Relaxed structures: Fd-3m YPt2(110) on Cmc21 Zn2PN3(100)

2 cells of YPt2(110) on 3 of Zn2PN3(100), with [1-10] along [010]; the film is strained by +0.8% and −3.3% in the plane and +1.6% along its normal. The learned potential PET-MAD placed the film on the substrate, for up to three pairs of terminations. DFT then relaxed up to 6 Å on each side of the interface, with the rest of the substrate held and the rest of the film rigid, and the same atoms of each slab alone.

The interface (72 N, 24 P, 40 Pt, 20 Y and 48 Zn atoms), relaxed in r2SCAN+rVV10:
204
Lattice="0 5.4378 0 -14.7597 0 0 0 0 44.8" pbc="T T F"
N -12.772 1.644 6.89
N -7.852 1.644 6.89
N -2.932 1.644 6.89
N -10.313 3.795 6.891
N -5.393 3.795 6.891
N -0.473 3.795 6.891
Zn -14.667 1.952 6.977
Zn -9.748 1.952 6.977
Zn -4.828 1.952 6.977
Zn -12.206 3.486 6.979
Zn -7.286 3.486 6.979
Zn -2.366 3.486 6.979
P -12.366 0.882 8.241
P -7.446 0.882 8.241
P -2.526 0.882 8.241
P -9.906 4.558 8.242
P -4.986 4.558 8.242
P -0.066 4.558 8.242
N -10.65 0.652 8.26
N -5.73 0.652 8.26
N -0.811 0.652 8.26
N -13.11 4.788 8.261
N -8.19 4.788 8.261
N -3.27 4.788 8.261
N -12.762 1.648 9.619
N -7.843 1.648 9.619
N -2.923 1.648 9.619
N -10.303 3.79 9.618
N -5.383 3.79 9.618
N -0.463 3.79 9.618
Zn -14.755 1.855 9.842
Zn -9.835 1.855 9.842
Zn -4.915 1.855 9.842
Zn -12.294 3.583 9.842
Zn -7.375 3.583 9.842
Zn -2.455 3.583 9.842
Zn -12.303 0.866 11.392
Zn -7.383 0.866 11.392
Zn -2.463 0.866 11.392
Zn -9.845 4.571 11.392
Zn -4.925 4.571 11.392
Zn -0.005 4.571 11.392
N -10.309 1.066 11.596
N -5.39 1.066 11.596
N -0.47 1.066 11.596
N -12.77 4.371 11.596
N -7.85 4.371 11.596
N -2.93 4.371 11.596
P -9.902 1.851 12.94
P -4.982 1.851 12.94
P -0.062 1.851 12.94
N -13.121 2.075 12.94
N -8.201 2.075 12.94
N -3.281 2.075 12.94
N -10.661 3.363 12.94
N -5.741 3.363 12.94
N -0.821 3.363 12.94
P -12.362 3.587 12.94
P -7.442 3.587 12.94
P -2.522 3.587 12.94
N -10.309 1.066 14.284
N -5.39 1.066 14.284
N -0.47 1.066 14.284
N -12.77 4.371 14.284
N -7.85 4.371 14.284
N -2.93 4.371 14.284
Zn -12.3 0.866 14.474
Zn -7.38 0.866 14.474
Zn -2.46 0.866 14.474
Zn -9.84 4.572 14.474
Zn -4.92 4.572 14.474
Zn -0.001 4.572 14.474
Zn -9.84 1.853 16.06
Zn -4.92 1.853 16.06
Zn -0.001 1.853 16.06
Zn -12.3 3.584 16.06
Zn -7.38 3.584 16.06
Zn -2.46 3.584 16.06
N -12.77 1.653 16.25
N -7.85 1.653 16.25
N -2.93 1.653 16.25
N -10.309 3.785 16.25
N -5.39 3.785 16.25
N -0.47 3.785 16.25
N -10.661 0.644 17.594
N -5.741 0.644 17.594
N -0.821 0.644 17.594
P -12.362 0.868 17.594
P -7.442 0.868 17.594
P -2.522 0.868 17.594
P -9.902 4.57 17.594
P -4.982 4.57 17.594
P -0.062 4.57 17.594
N -13.121 4.794 17.594
N -8.201 4.794 17.594
N -3.281 4.794 17.594
N -12.799 1.632 18.949
N -7.831 1.669 18.941
N -2.921 1.667 18.941
N -0.488 3.74 18.906
N -10.291 3.776 18.947
N -5.404 3.799 18.943
Zn -9.812 1.841 19.113
Zn -4.934 1.871 19.109
Zn -12.26 3.54 19.088
Zn -2.488 3.606 19.099
Zn -0.025 1.801 19.175
Zn -7.406 3.62 19.191
Zn -14.646 4.53 20.563
Zn -12.29 0.818 20.714
Zn -2.485 0.92 20.741
Zn -4.96 4.625 20.718
Zn -7.372 0.909 20.759
Zn -9.884 4.53 20.799
N -10.329 1.034 20.854
N -5.375 1.106 20.891
N -12.704 4.311 20.872
N -2.962 4.45 20.855
N -0.496 0.904 21.042
N -7.909 4.467 20.98
N -0.781 3.302 21.942
N -8.233 2.125 22.142
N -5.782 3.44 22.127
P -2.434 3.615 22.099
P -9.862 1.793 22.18
N -13.129 1.982 22.168
P -5.01 1.999 22.178
N -3.296 2.189 22.212
P -12.393 3.464 22.211
P -0.039 1.856 22.27
N -10.713 3.277 22.343
P -7.461 3.594 22.261
Zn -0.166 4.865 23.21
N -13.039 4.197 23.54
N -2.335 4.44 23.53
N -10.149 0.986 23.569
N -5.356 1.312 23.608
N -0.41 1.389 23.812
N -7.706 4.149 23.788
Zn -3.654 0.337 23.873
Zn -11.922 0.252 24.079
Zn -10.161 2.806 24.514
Zn -6.102 5.187 24.458
Zn -2.426 2.814 24.694
Y -6.666 2.568 25.253
Y -13.855 2.852 25.302
Y -8.939 5.425 25.264
Y -1.297 0.208 25.823
Pt -4.021 1.348 26.148
Pt -4.297 4.076 26.069
Pt -11.395 4.248 26.232
Pt -11.573 1.541 26.258
Pt -9.281 2.734 26.907
Pt -6.259 0.181 27.013
Pt -13.537 0.014 27.102
Pt -2.116 2.977 27.128
Y -5.194 2.867 28.503
Y -10.494 0.125 28.6
Y -3.23 0.122 28.604
Pt -0.499 1.447 28.554
Y -12.566 2.837 28.608
Pt -7.885 4.24 28.616
Pt -7.799 1.518 28.668
Pt -0.45 4.176 28.703
Pt -5.93 0.096 29.865
Pt -13.366 0.158 29.932
Pt -9.749 2.835 29.865
Pt -2.364 2.806 29.899
Y -8.775 0.118 31.288
Y -1.395 0.118 31.288
Pt -11.534 1.475 31.289
Pt -4.154 1.475 31.289
Y -14.297 2.833 31.289
Y -6.917 2.833 31.289
Pt -11.537 4.193 31.286
Pt -4.157 4.193 31.286
Pt -13.379 0.115 32.66
Pt -5.999 0.115 32.66
Pt -9.69 2.837 32.66
Pt -2.31 2.837 32.66
Y -10.588 0.116 34.029
Y -3.209 0.116 34.029
Pt -7.845 1.476 34.029
Pt -0.465 1.476 34.029
Y -12.482 2.836 34.026
Y -5.102 2.836 34.026
Pt -7.845 4.197 34.029
Pt -0.465 4.197 34.029
Pt -13.331 0.115 35.32
Pt -5.951 0.115 35.32
Pt -9.74 2.835 35.316
Pt -2.36 2.835 35.316
Pt -11.533 1.476 36.712
Pt -4.153 1.476 36.712
Pt -11.535 4.193 36.714
Pt -4.156 4.193 36.714
Y -8.915 0.114 36.991
Y -1.535 0.114 36.991
Y -14.157 2.832 36.989
Y -6.777 2.832 36.989
Pt -13.709 0.118 37.937
Pt -6.329 0.118 37.937
Pt -9.364 2.833 37.935
Pt -1.984 2.833 37.935

The strained slab of Fd-3m YPt2(110) alone (40 Pt and 20 Y atoms), relaxed in r2SCAN+rVV10:
60
Lattice="0 5.4378 0 -14.7597 0 0 0 0 25.6" pbc="T T F"
Y -8.959 0.104 6.801
Y -1.581 0.105 6.804
Y -14.176 2.824 6.811
Y -6.799 2.822 6.809
Pt -11.542 1.44 7.121
Pt -4.161 1.44 7.122
Pt -11.591 4.16 7.12
Pt -4.212 4.158 7.12
Pt -13.7 0.125 7.786
Pt -6.322 0.122 7.775
Pt -9.437 2.844 7.799
Pt -2.058 2.847 7.808
Pt -0.667 1.241 9.463
Pt -8.025 1.266 9.462
Pt -7.705 3.986 9.463
Pt -0.305 3.96 9.464
Y -10.66 0.009 9.563
Y -3.289 0.005 9.563
Y -12.447 2.724 9.564
Y -5.076 2.727 9.564
Pt -13.412 0.117 10.8
Pt -6.031 0.114 10.802
Pt -9.702 2.833 10.8
Pt -2.32 2.836 10.8
Y -8.795 0.095 12.186
Y -1.415 0.095 12.186
Pt -11.554 1.452 12.188
Pt -4.174 1.452 12.188
Y -14.316 2.811 12.188
Y -6.936 2.811 12.188
Pt -11.557 4.17 12.184
Pt -4.177 4.17 12.184
Pt -13.399 0.093 13.558
Pt -6.019 0.093 13.558
Pt -9.71 2.815 13.558
Pt -2.33 2.815 13.558
Y -10.608 0.094 14.927
Y -3.228 0.094 14.927
Pt -7.864 1.454 14.927
Pt -0.485 1.454 14.927
Y -12.501 2.814 14.924
Y -5.121 2.814 14.924
Pt -7.864 4.174 14.927
Pt -0.484 4.174 14.927
Pt -13.35 0.093 16.218
Pt -5.97 0.093 16.218
Pt -9.76 2.813 16.214
Pt -2.38 2.813 16.214
Pt -11.552 1.454 17.611
Pt -4.173 1.454 17.611
Pt -11.555 4.171 17.612
Pt -4.175 4.171 17.612
Y -8.935 0.092 17.889
Y -1.555 0.092 17.889
Y -14.177 2.81 17.887
Y -6.797 2.81 17.887
Pt -13.729 0.096 18.835
Pt -6.349 0.096 18.835
Pt -9.384 2.811 18.833
Pt -2.004 2.811 18.833

The interface (72 N, 24 P, 40 Pt, 20 Y and 48 Zn atoms), relaxed in r2SCAN+rVV10:
204
Lattice="0 5.4378 0 -14.7597 0 0 0 0 44.8" pbc="T T F"
N -12.772 1.644 6.715
N -7.852 1.644 6.715
N -2.932 1.644 6.715
N -10.313 3.795 6.716
N -5.393 3.795 6.716
N -0.473 3.795 6.716
Zn -14.667 1.952 6.802
Zn -9.748 1.952 6.802
Zn -4.828 1.952 6.802
Zn -12.206 3.486 6.804
Zn -7.286 3.486 6.804
Zn -2.366 3.486 6.804
N -10.65 0.652 8.085
N -5.73 0.652 8.085
N -0.811 0.652 8.085
P -12.366 0.882 8.066
P -7.446 0.882 8.066
P -2.526 0.882 8.066
P -9.906 4.558 8.066
P -4.986 4.558 8.066
P -0.066 4.558 8.066
N -13.11 4.788 8.086
N -8.19 4.788 8.086
N -3.27 4.788 8.086
N -12.762 1.648 9.444
N -7.843 1.648 9.444
N -2.923 1.648 9.444
N -10.303 3.79 9.443
N -5.383 3.79 9.443
N -0.463 3.79 9.443
Zn -14.755 1.855 9.667
Zn -9.835 1.855 9.667
Zn -4.915 1.855 9.667
Zn -12.294 3.583 9.667
Zn -7.375 3.583 9.667
Zn -2.455 3.583 9.667
Zn -12.303 0.866 11.216
Zn -7.383 0.866 11.216
Zn -2.463 0.866 11.216
Zn -9.845 4.571 11.217
Zn -4.925 4.571 11.217
Zn -0.005 4.571 11.217
N -10.309 1.066 11.421
N -5.39 1.066 11.421
N -0.47 1.066 11.421
N -12.77 4.371 11.421
N -7.85 4.371 11.421
N -2.93 4.371 11.421
P -9.902 1.851 12.765
P -4.982 1.851 12.765
P -0.062 1.851 12.765
N -13.121 2.075 12.765
N -8.201 2.075 12.765
N -3.281 2.075 12.765
N -10.661 3.363 12.765
N -5.741 3.363 12.765
N -0.821 3.363 12.765
P -12.362 3.587 12.765
P -7.442 3.587 12.765
P -2.522 3.587 12.765
N -10.309 1.066 14.108
N -5.39 1.066 14.108
N -0.47 1.066 14.108
N -12.77 4.371 14.108
N -7.85 4.371 14.108
N -2.93 4.371 14.108
Zn -12.3 0.866 14.298
Zn -7.38 0.866 14.298
Zn -2.46 0.866 14.298
Zn -9.84 4.572 14.298
Zn -4.92 4.572 14.298
Zn -0.001 4.572 14.298
Zn -9.84 1.853 15.885
Zn -4.92 1.853 15.885
Zn -0.001 1.853 15.885
Zn -12.3 3.584 15.885
Zn -7.38 3.584 15.885
Zn -2.46 3.584 15.885
N -12.77 1.653 16.075
N -7.85 1.653 16.075
N -2.93 1.653 16.075
N -10.309 3.785 16.075
N -5.39 3.785 16.075
N -0.47 3.785 16.075
N -10.661 0.644 17.419
N -5.741 0.644 17.419
N -0.821 0.644 17.419
P -12.362 0.868 17.419
P -7.442 0.868 17.419
P -2.522 0.868 17.419
P -9.902 4.57 17.419
P -4.982 4.57 17.419
P -0.062 4.57 17.419
N -13.121 4.794 17.419
N -8.201 4.794 17.419
N -3.281 4.794 17.419
N -2.938 1.645 18.771
N -12.768 1.674 18.754
N -7.843 1.659 18.766
N -10.318 3.793 18.771
N -5.388 3.764 18.754
N -0.463 3.78 18.767
Zn 0 1.849 18.932
Zn -9.831 1.868 18.947
Zn -7.379 3.589 18.931
Zn -2.451 3.57 18.948
Zn -4.926 1.829 18.984
Zn -12.307 3.609 18.984
Zn -12.25 0.886 20.483
Zn -7.38 0.881 20.548
Zn -4.869 4.553 20.484
Zn -0.001 4.558 20.548
Zn -2.461 0.853 20.562
Zn -9.841 4.587 20.561
N -0.479 1.047 20.681
N -10.268 1.082 20.732
N -7.859 4.392 20.68
N -2.888 4.357 20.734
N -5.39 1.004 20.782
N -12.771 4.435 20.782
N -13.099 2.099 21.945
N -5.719 3.341 21.945
P -0.033 1.801 22.024
N -3.264 2.046 22.032
N -10.644 3.394 22.031
P -7.412 3.639 22.022
P -4.93 1.84 22.092
P -9.896 1.914 22.063
N -8.188 2.125 22.088
N -0.808 3.315 22.09
P -2.516 3.526 22.065
P -12.31 3.599 22.092
Zn -12.355 0.805 23.342
Zn -4.975 4.635 23.343
N -0.277 0.943 23.369
N -10.358 1.175 23.439
N -2.978 4.265 23.441
N -7.658 4.498 23.366
N -5.292 1.152 23.535
N -12.671 4.288 23.535
Zn -7.349 1.115 23.673
Zn -14.728 4.325 23.675
Zn -2.083 0.464 24.118
Zn -9.465 4.975 24.111
Pt -13.832 2.001 25.031
Pt -6.454 3.439 25.029
Y -10.884 2.241 25.392
Y -3.506 3.203 25.396
Y -5.582 0.552 25.935
Y -12.957 4.891 25.936
Pt -8.35 1.157 26.125
Pt -0.971 4.294 26.128
Pt -1.394 1.569 26.276
Pt -8.776 3.881 26.273
Pt -10.486 0.111 27.401
Pt -3.113 5.342 27.393
Pt -14.089 2.659 27.558
Pt -6.712 2.794 27.559
Y -9.613 2.733 28.742
Y -2.232 2.72 28.743
Y -7.592 0.001 28.804
Y -0.212 0.013 28.803
Pt -4.909 1.316 28.874
Pt -12.235 1.413 28.945
Pt -4.854 4.039 28.945
Pt -12.287 4.136 28.876
Pt -2.983 0.026 30.185
Pt -14.143 2.744 30.206
Pt -6.762 2.708 30.207
Pt -10.366 5.429 30.189
Y -13.184 0.009 31.585
Y -5.804 0.009 31.585
Pt -8.563 1.366 31.587
Pt -1.183 1.366 31.587
Y -11.326 2.724 31.587
Y -3.946 2.724 31.587
Pt -8.566 4.084 31.584
Pt -1.186 4.084 31.584
Pt -14.057 2.731 32.875
Pt -6.678 2.731 32.875
Pt -10.352 0.006 33.024
Pt -2.972 0.006 33.024
Y -7.625 0.002 34.289
Y -0.246 0.002 34.289
Pt -12.259 1.352 34.27
Pt -4.879 1.352 34.27
Y -9.531 2.72 34.263
Y -2.151 2.72 34.263
Pt -12.24 4.078 34.278
Pt -4.86 4.078 34.278
Pt -14.163 2.724 35.547
Pt -6.783 2.724 35.547
Pt -10.867 0.012 36.119
Pt -3.487 0.012 36.119
Pt -8.697 1.355 36.767
Pt -1.317 1.355 36.767
Pt -8.694 4.107 36.765
Pt -1.314 4.107 36.765
Y -11.345 2.73 37.089
Y -3.965 2.73 37.089
Y -13.48 0.013 37.34
Y -6.1 0.013 37.34
Pt -13.888 2.731 38.146
Pt -6.508 2.731 38.146

The strained slab of Fd-3m YPt2(110) alone (40 Pt and 20 Y atoms), relaxed in r2SCAN+rVV10:
60
Lattice="0 5.4378 0 -14.7597 0 0 0 0 26.88" pbc="T T F"
Pt -13.868 2.733 6.872
Pt -6.488 2.733 6.872
Y -13.43 0.015 7.681
Y -6.05 0.015 7.681
Y -11.328 2.733 7.968
Y -3.948 2.733 7.968
Pt -8.654 1.357 8.276
Pt -1.274 1.357 8.276
Pt -8.652 4.11 8.276
Pt -1.273 4.11 8.276
Pt -10.843 0.014 8.871
Pt -3.463 0.014 8.871
Pt -14.106 2.733 9.462
Pt -6.726 2.733 9.462
Y -7.548 0.009 10.734
Y -0.168 0.009 10.734
Pt -12.186 1.362 10.749
Pt -4.806 1.362 10.749
Pt -12.172 4.085 10.748
Pt -4.792 4.085 10.748
Y -9.464 2.728 10.78
Y -2.084 2.728 10.78
Pt -10.28 0.014 12.018
Pt -2.901 0.014 12.018
Pt -14.021 2.732 12.107
Pt -6.641 2.732 12.107
Y -13.119 0.014 13.47
Y -5.739 0.014 13.47
Pt -8.498 1.371 13.471
Pt -1.118 1.371 13.471
Y -11.26 2.729 13.471
Y -3.88 2.729 13.471
Pt -8.5 4.089 13.468
Pt -1.121 4.089 13.468
Pt -13.992 2.736 14.759
Pt -6.612 2.736 14.759
Pt -10.286 0.011 14.908
Pt -2.906 0.011 14.908
Y -9.465 2.725 16.147
Y -2.085 2.725 16.147
Y -7.56 0.007 16.173
Y -0.18 0.007 16.173
Pt -12.193 1.357 16.154
Pt -4.813 1.357 16.154
Pt -12.174 4.083 16.162
Pt -4.794 4.083 16.162
Pt -14.098 2.73 17.431
Pt -6.718 2.73 17.431
Pt -10.801 0.017 18.003
Pt -3.421 0.017 18.003
Pt -8.628 4.112 18.649
Pt -1.248 4.112 18.649
Pt -8.632 1.36 18.651
Pt -1.252 1.36 18.651
Y -11.28 2.735 18.973
Y -3.9 2.735 18.973
Y -13.414 0.018 19.224
Y -6.034 0.018 19.224
Pt -13.822 2.736 20.03
Pt -6.443 2.736 20.03

The interface (72 N, 24 P, 40 Pt, 20 Y and 48 Zn atoms), relaxed in r2SCAN+rVV10:
204
Lattice="0 5.4378 0 -14.7597 0 0 0 0 44.8" pbc="T T F"
N -12.772 1.644 6.891
N -7.852 1.644 6.891
N -2.932 1.644 6.891
N -10.313 3.795 6.892
N -5.393 3.795 6.892
N -0.473 3.795 6.892
Zn -14.667 1.952 6.978
Zn -9.748 1.952 6.978
Zn -4.828 1.952 6.978
Zn -12.206 3.486 6.98
Zn -7.286 3.486 6.98
Zn -2.366 3.486 6.98
P -12.366 0.882 8.242
P -7.446 0.882 8.242
P -2.526 0.882 8.242
P -9.906 4.558 8.242
P -4.986 4.558 8.242
P -0.066 4.558 8.242
N -10.65 0.652 8.261
N -5.73 0.652 8.261
N -0.811 0.652 8.261
N -13.11 4.788 8.262
N -8.19 4.788 8.262
N -3.27 4.788 8.262
N -12.762 1.648 9.62
N -7.843 1.648 9.62
N -2.923 1.648 9.62
N -10.303 3.79 9.619
N -5.383 3.79 9.619
N -0.463 3.79 9.619
Zn -14.755 1.855 9.843
Zn -9.835 1.855 9.843
Zn -4.915 1.855 9.843
Zn -12.294 3.583 9.843
Zn -7.375 3.583 9.843
Zn -2.455 3.583 9.843
Zn -12.303 0.866 11.392
Zn -7.383 0.866 11.392
Zn -2.463 0.866 11.392
Zn -9.845 4.571 11.393
Zn -4.925 4.571 11.393
Zn -0.005 4.571 11.393
N -10.309 1.066 11.597
N -5.39 1.066 11.597
N -0.47 1.066 11.597
N -12.77 4.371 11.597
N -7.85 4.371 11.597
N -2.93 4.371 11.597
P -9.902 1.851 12.941
P -4.982 1.851 12.941
P -0.062 1.851 12.941
N -13.121 2.075 12.941
N -8.201 2.075 12.941
N -3.281 2.075 12.941
N -10.661 3.363 12.941
N -5.741 3.363 12.941
N -0.821 3.363 12.941
P -12.362 3.587 12.941
P -7.442 3.587 12.941
P -2.522 3.587 12.941
N -10.309 1.066 14.284
N -5.39 1.066 14.284
N -0.47 1.066 14.284
N -12.77 4.371 14.284
N -7.85 4.371 14.284
N -2.93 4.371 14.284
Zn -12.3 0.866 14.474
Zn -7.38 0.866 14.474
Zn -2.46 0.866 14.474
Zn -9.84 4.572 14.474
Zn -4.92 4.572 14.474
Zn -0.001 4.572 14.474
Zn -9.84 1.853 16.061
Zn -4.92 1.853 16.061
Zn -0.001 1.853 16.061
Zn -12.3 3.584 16.061
Zn -7.38 3.584 16.061
Zn -2.46 3.584 16.061
N -12.77 1.653 16.251
N -7.85 1.653 16.251
N -2.93 1.653 16.251
N -10.309 3.785 16.251
N -5.39 3.785 16.251
N -0.47 3.785 16.251
N -10.661 0.644 17.595
N -5.741 0.644 17.595
N -0.821 0.644 17.595
P -12.362 0.868 17.595
P -7.442 0.868 17.595
P -2.522 0.868 17.595
P -9.902 4.57 17.595
P -4.982 4.57 17.595
P -0.062 4.57 17.595
N -13.121 4.794 17.595
N -8.201 4.794 17.595
N -3.281 4.794 17.595
N -12.763 1.65 18.948
N -7.858 1.652 18.943
N -2.938 1.662 18.934
N -10.32 3.785 18.944
N -5.394 3.784 18.938
N -0.469 3.786 18.943
Zn -14.752 1.861 19.116
Zn -9.846 1.854 19.132
Zn -4.93 1.855 19.13
Zn -12.306 3.583 19.133
Zn -7.385 3.582 19.133
Zn -2.461 3.588 19.119
Zn -12.318 0.863 20.734
Zn -7.411 0.864 20.732
Zn -2.436 0.884 20.689
Zn -9.861 4.579 20.716
Zn -4.92 4.601 20.685
Zn 0.001 4.576 20.712
N -10.325 1.078 20.923
N -5.426 1.078 20.901
N -0.44 1.083 20.881
N -12.765 4.351 20.926
N -7.887 4.367 20.887
N -2.921 4.4 20.882
P -5.032 1.898 22.231
N -3.32 2.106 22.182
N -5.761 3.417 22.19
P -2.52 3.603 22.226
P -0.074 1.826 22.279
P -9.888 1.851 22.268
N -13.108 2.058 22.321
N -8.205 2.08 22.287
N -10.671 3.359 22.313
N -0.817 3.361 22.256
P -12.37 3.575 22.286
P -7.474 3.624 22.269
Zn -2.495 0.939 23.626
N -10.303 1.006 23.591
N -0.512 1.042 23.584
N -5.459 1.158 23.605
N -12.826 4.433 23.578
N -7.873 4.394 23.607
N -2.896 4.391 23.575
Zn -4.932 4.607 23.656
Zn -0.036 4.62 23.726
Zn -12.258 0.885 23.824
Zn -9.802 4.516 23.773
Zn -7.476 0.85 23.921
Pt -9.922 1.539 25.625
Pt -12.869 4.284 25.693
Y -5.154 1.514 25.826
Y -2.846 4.21 25.838
Pt -5.702 4.184 25.927
Pt -2.364 1.544 25.968
Pt -7.718 0.294 26.878
Pt -0.292 0.207 27.046
Y -12.441 1.574 27.023
Pt -0.278 2.933 27.024
Pt -7.821 3.001 27.048
Y -10.374 4.299 27.032
Pt -9.627 1.545 28.313
Pt -13.177 4.306 28.346
Pt -2.058 1.604 28.537
Pt -6.027 4.376 28.516
Y -6.662 1.613 29.441
Y -1.4 4.316 29.474
Pt -11.399 0.215 29.802
Pt -4.042 0.253 29.811
Y -14.193 1.595 29.834
Pt -11.405 2.931 29.773
Pt -4.031 2.973 29.798
Y -8.622 4.314 29.841
Pt -9.565 1.59 31.131
Pt -2.185 1.59 31.131
Pt -13.254 4.305 31.132
Pt -5.874 4.305 31.132
Pt -7.722 0.226 32.501
Pt -0.342 0.226 32.501
Y -12.34 1.589 32.502
Y -4.96 1.589 32.502
Pt -7.719 2.946 32.504
Pt -0.339 2.946 32.504
Y -10.481 4.304 32.504
Y -3.101 4.304 32.504
Pt -9.562 1.588 33.882
Pt -2.182 1.588 33.882
Pt -13.256 4.31 33.879
Pt -5.876 4.31 33.879
Y -14.176 1.582 35.111
Y -6.796 1.582 35.111
Y -8.647 4.301 35.109
Y -1.268 4.301 35.109
Pt -11.396 0.212 35.208
Pt -4.016 0.212 35.208
Pt -11.424 2.93 35.205
Pt -4.044 2.93 35.205
Pt -9.886 1.591 36.947
Pt -2.506 1.591 36.947
Pt -12.958 4.306 36.925
Pt -5.579 4.306 36.925
Pt -7.725 0.232 37.534
Pt -0.345 0.232 37.534
Pt -7.73 2.952 37.535
Pt -0.35 2.952 37.535
Y -12.501 1.589 37.914
Y -5.121 1.589 37.914
Y -10.337 4.311 37.911
Y -2.957 4.311 37.911

The strained slab of Fd-3m YPt2(110) alone (40 Pt and 20 Y atoms), relaxed in r2SCAN+rVV10:
60
Lattice="0 5.4378 0 -14.7597 0 0 0 0 25.6" pbc="T T F"
Pt -9.922 1.615 6.772
Pt -2.543 1.615 6.772
Pt -12.928 4.334 6.771
Pt -5.548 4.334 6.771
Y -12.485 1.616 7.778
Y -5.105 1.616 7.778
Y -10.366 4.334 7.783
Y -2.986 4.334 7.782
Pt -7.735 0.258 7.957
Pt -0.355 0.258 7.957
Pt -7.735 2.977 7.958
Pt -0.355 2.977 7.958
Pt -9.499 1.616 9.375
Pt -2.12 1.618 9.375
Pt -13.35 4.338 9.375
Pt -5.97 4.338 9.375
Pt -11.414 0.243 10.656
Pt -4.03 0.237 10.656
Y -14.16 1.609 10.672
Y -6.781 1.608 10.672
Pt -11.435 2.962 10.653
Pt -4.059 2.956 10.653
Y -8.688 4.329 10.675
Y -1.308 4.328 10.675
Pt -9.58 1.619 12.046
Pt -2.2 1.619 12.046
Pt -13.268 4.334 12.047
Pt -5.889 4.334 12.047
Pt -7.736 0.255 13.416
Pt -0.356 0.255 13.416
Y -12.354 1.618 13.417
Y -4.974 1.618 13.417
Pt -7.733 2.975 13.419
Pt -0.354 2.975 13.419
Y -10.496 4.334 13.419
Y -3.116 4.334 13.419
Pt -9.576 1.617 14.797
Pt -2.196 1.617 14.797
Pt -13.271 4.34 14.794
Pt -5.891 4.34 14.794
Y -14.191 1.611 16.026
Y -6.811 1.611 16.026
Y -8.662 4.33 16.024
Y -1.282 4.33 16.024
Pt -11.41 0.241 16.123
Pt -4.031 0.241 16.123
Pt -11.439 2.959 16.12
Pt -4.059 2.959 16.12
Pt -12.973 4.335 17.84
Pt -5.593 4.335 17.84
Pt -9.9 1.62 17.862
Pt -2.52 1.62 17.862
Pt -7.739 0.262 18.449
Pt -0.36 0.262 18.449
Pt -7.744 2.981 18.45
Pt -0.365 2.981 18.45
Y -12.516 1.618 18.829
Y -5.136 1.618 18.829
Y -10.351 4.34 18.826
Y -2.971 4.34 18.826
